Relaxed crystal structures

MgNi4O8 (R-3m), relaxed in r2SCAN+U+rVV10:
{"group": "R-3m", "cell": {"a": 5.636, "c": 14.521}, "sites": [["Mg", "3a", 0, 0, 0], ["Ni", "3b", 0, 0, 0.5], ["Ni", "9d", 0.5, 0, 0.5], ["O", "6c", 0, 0, 0.232], ["O", "18h", 0.1543, 0.8457, 0.0974]]}

La2NiHfO6 (P21/c), relaxed in r2SCAN+U+rVV10:
{"group": "P2_1/n", "cell": {"a": 5.636, "b": 5.731, "c": 8.012, "beta": 90.34}, "sites": [["La", "4e", 0.9896, 0.0433, 0.2514], ["Ni", "2b", 0.5, 0, 0], ["Hf", "2c", 0, 0.5, 0], ["O", "4e", 0.093, 0.4727, 0.2491], ["O", "4e", 0.7064, 0.2958, 0.0477], ["O", "4e", 0.7038, 0.2922, 0.4497]]}

CaMg5Ni2O8 (I4/mmm), relaxed in r2SCAN+U+rVV10:
{"group": "I4/mmm", "cell": {"a": 6.036, "c": 8.564}, "sites": [["Ca", "2a", 0, 0, 0], ["Mg", "2b", 0, 0, 0.5], ["Ni", "4c", 0, 0.5, 0], ["Mg", "8f", 0.25, 0.25, 0.25], ["O", "8h", 0.2607, 0.2607, 0], ["O", "4e", 0, 0, 0.259], ["O", "4d", 0, 0.5, 0.25]]}

Na3Ni2TaO6 (C2/m), relaxed in r2SCAN+U+rVV10:
{"group": "C2/m", "cell": {"a": 5.259, "b": 9.108, "c": 5.606, "beta": 108.06}, "sites": [["Ta", "2a", 0, 0, 0], ["Ni", "4g", 0, 0.6662, 0], ["Na", "2d", 0, 0.5, 0.5], ["Na", "4h", 0, 0.8246, 0.5], ["O", "8j", 0.228, 0.8411, 0.2077], ["O", "4i", 0.2523, 0.5, 0.2088]]}

CaMg7Ni2O10 (C2/m), relaxed in r2SCAN+U+rVV10:
{"group": "C2/m", "cell": {"a": 8.517, "b": 8.507, "c": 10.84, "beta": 101.31}, "sites": [["Ca", "4i", 0.1006, 0, 0.3966], ["Ni", "8j", 0.0493, 0.2516, 0.1973], ["Mg", "2a", 0, 0, 0], ["Mg", "2b", 0, 0.5, 0], ["Mg", "4e", 0.25, 0.25, 0], ["Mg", "4i", 0.3017, 0, 0.1945], ["Mg", "4i", 0.7953, 0, 0.1947], ["Mg", "4i", 0.597, 0, 0.3948], ["Mg", "8j", 0.3489, 0.2471, 0.3948], ["O", "4i", 0.2517, 0, -0.0004], ["O", "4g", 0, 0.251, 0], ["O", "4i", 0.0474, 0, 0.1877], ["O", "4i", 0.5478, 0, 0.1945], ["O", "8j", 0.2993, 0.2492, 0.1975], ["O", "4i", 0.3592, 0, 0.3935], ["O", "4i", 0.8358, 0, 0.388], ["O", "8j", 0.1002, 0.2614, 0.4007]]}

CaMg7Ni2O10 (C2/m), relaxed in r2SCAN:
{"group": "C2/m", "cell": {"a": 8.53, "b": 8.518, "c": 10.857, "beta": 101.31}, "sites": [["Ca", "4i", 0.1005, 0, 0.3961], ["Ni", "8j", 0.0493, 0.2515, 0.197], ["Mg", "2a", 0, 0, 0], ["Mg", "2b", 0, 0.5, 0], ["Mg", "4e", 0.25, 0.25, 0], ["Mg", "4i", 0.3017, 0, 0.1943], ["Mg", "4i", 0.7952, 0, 0.1946], ["Mg", "4i", 0.5969, 0, 0.3944], ["Mg", "8j", 0.3488, 0.2471, 0.3943], ["O", "4i", 0.2518, 0, -0.0004], ["O", "4g", 0, 0.251, 0], ["O", "4i", 0.0474, 0, 0.1873], ["O", "4i", 0.5478, 0, 0.1943], ["O", "8j", 0.2993, 0.2492, 0.1972], ["O", "4i", 0.3591, 0, 0.3932], ["O", "4i", 0.8359, 0, 0.3879], ["O", "8j", 0.1001, 0.2615, 0.4002]]}

LiCa2Mg12Ni4AlO20 (C2/m), relaxed in r2SCAN+U+rVV10:
{"group": "C2/m", "cell": {"a": 8.509, "b": 8.496, "c": 10.744, "beta": 101.4}, "sites": [["Ca", "4i", 0.0995, 0, 0.393], ["Ni", "8j", 0.0488, 0.2539, 0.1953], ["Al", "2a", 0, 0, 0], ["Li", "2b", 0, 0.5, 0], ["Mg", "4e", 0.25, 0.25, 0], ["Mg", "4i", 0.306, 0, 0.1923], ["Mg", "4i", 0.7899, 0, 0.1926], ["Mg", "4i", 0.5972, 0, 0.3948], ["Mg", "8j", 0.3489, 0.2474, 0.3949], ["O", "4i", 0.2316, 0, -0.0003], ["O", "4g", 0, 0.2307, 0], ["O", "4i", 0.0452, 0, 0.1794], ["O", "4i", 0.5477, 0, 0.1931], ["O", "8j", 0.2992, 0.2493, 0.1969], ["O", "4i", 0.3587, 0, 0.3931], ["O", "4i", 0.8364, 0, 0.3885], ["O", "8j", 0.1001, 0.2613, 0.4001]]}

LiCa2Mg12Ni4AlO20 (Cm), relaxed in r2SCAN+U+rVV10:
{"group": "Cm", "cell": {"a": 8.452, "b": 8.447, "c": 10.822, "beta": 101.33}, "sites": [["Ca", "2a", 0.1069, 0, 0.4015], ["Ca", "2a", 0.9002, 0, 0.6068], ["Al", "2a", 0.5957, 0, 0.4013], ["Li", "2a", 0.4034, 0, 0.6109], ["Ni", "4b", 0.0496, 0.2512, 0.1971], ["Ni", "4b", 0.9496, 0.2539, 0.7993], ["Mg", "2a", -0.0003, 0, 0.0001], ["Mg", "2a", 0.5007, 0, 0.0007], ["Mg", "4b", 0.2499, 0.2505, -0.0006], ["Mg", "2a", 0.3012, 0, 0.1933], ["Mg", "2a", 0.6945, 0, 0.8048], ["Mg", "2a", 0.797, 0, 0.1959], ["Mg", "2a", 0.2079, 0, 0.8022], ["Mg", "4b", 0.3507, 0.2455, 0.3992], ["Mg", "4b", 0.6505, 0.2479, 0.606], ["O", "2a", 0.2524, 0, 0.0003], ["O", "2a", 0.7484, 0, 0.0024], ["O", "4b", 0.0004, 0.2513, 0.0014], ["O", "2a", 0.0481, 0, 0.1908], ["O", "2a", 0.9503, 0, 0.8133], ["O", "2a", 0.5519, 0, 0.2053], ["O", "2a", 0.4542, 0, 0.8091], ["O", "4b", 0.3, 0.25, 0.1987], ["O", "4b", 0.7002, 0.247, 0.8015], ["O", "2a", 0.3685, 0, 0.3853], ["O", "2a", 0.6365, 0, 0.5855], ["O", "2a", 0.8263, 0, 0.3895], ["O", "2a", 0.1605, 0, 0.6104], ["O", "4b", 0.0998, 0.2709, 0.3982], ["O", "4b", 0.8985, 0.2602, 0.5969]]}

LiCa2Mg12Ni4AlO20 (P-1), relaxed in r2SCAN+U+rVV10:
{"group": "P-1", "cell": {"a": 5.989, "b": 6.007, "c": 10.771, "alpha": 98, "beta": 97.98, "gamma": 89.96}, "sites": [["Al", "1a", 0, 0, 0], ["Li", "1c", 0, 0.5, 0], ["Mg", "1d", 0.5, 0, 0], ["Mg", "1e", 0.5, 0.5, 0], ["Ca", "2i", 0.0998, 0.0995, 0.3934], ["Ni", "2i", 0.799, 0.3028, 0.1955], ["Ni", "2i", 0.2988, 0.7949, 0.1955], ["Mg", "2i", 0.2984, 0.3063, 0.1924], ["Mg", "2i", 0.798, 0.7895, 0.1928], ["Mg", "2i", 0.5972, 0.5975, 0.3954], ["Mg", "2i", 0.102, 0.5967, 0.3957], ["Mg", "2i", 0.5961, 0.101, 0.394], ["O", "2i", 0.2446, 0.234, -0.0003], ["O", "2i", 0.7595, 0.2319, 0], ["O", "2i", 0.0446, 0.0446, 0.1775], ["O", "2i", 0.5472, 0.5471, 0.1908], ["O", "2i", 0.0511, 0.5496, 0.2016], ["O", "2i", 0.5487, 0.0503, 0.1982], ["O", "2i", 0.3593, 0.3586, 0.3933], ["O", "2i", 0.836, 0.8367, 0.3889], ["O", "2i", 0.8387, 0.3613, 0.4001], ["O", "2i", 0.3615, 0.8389, 0.4001]]}
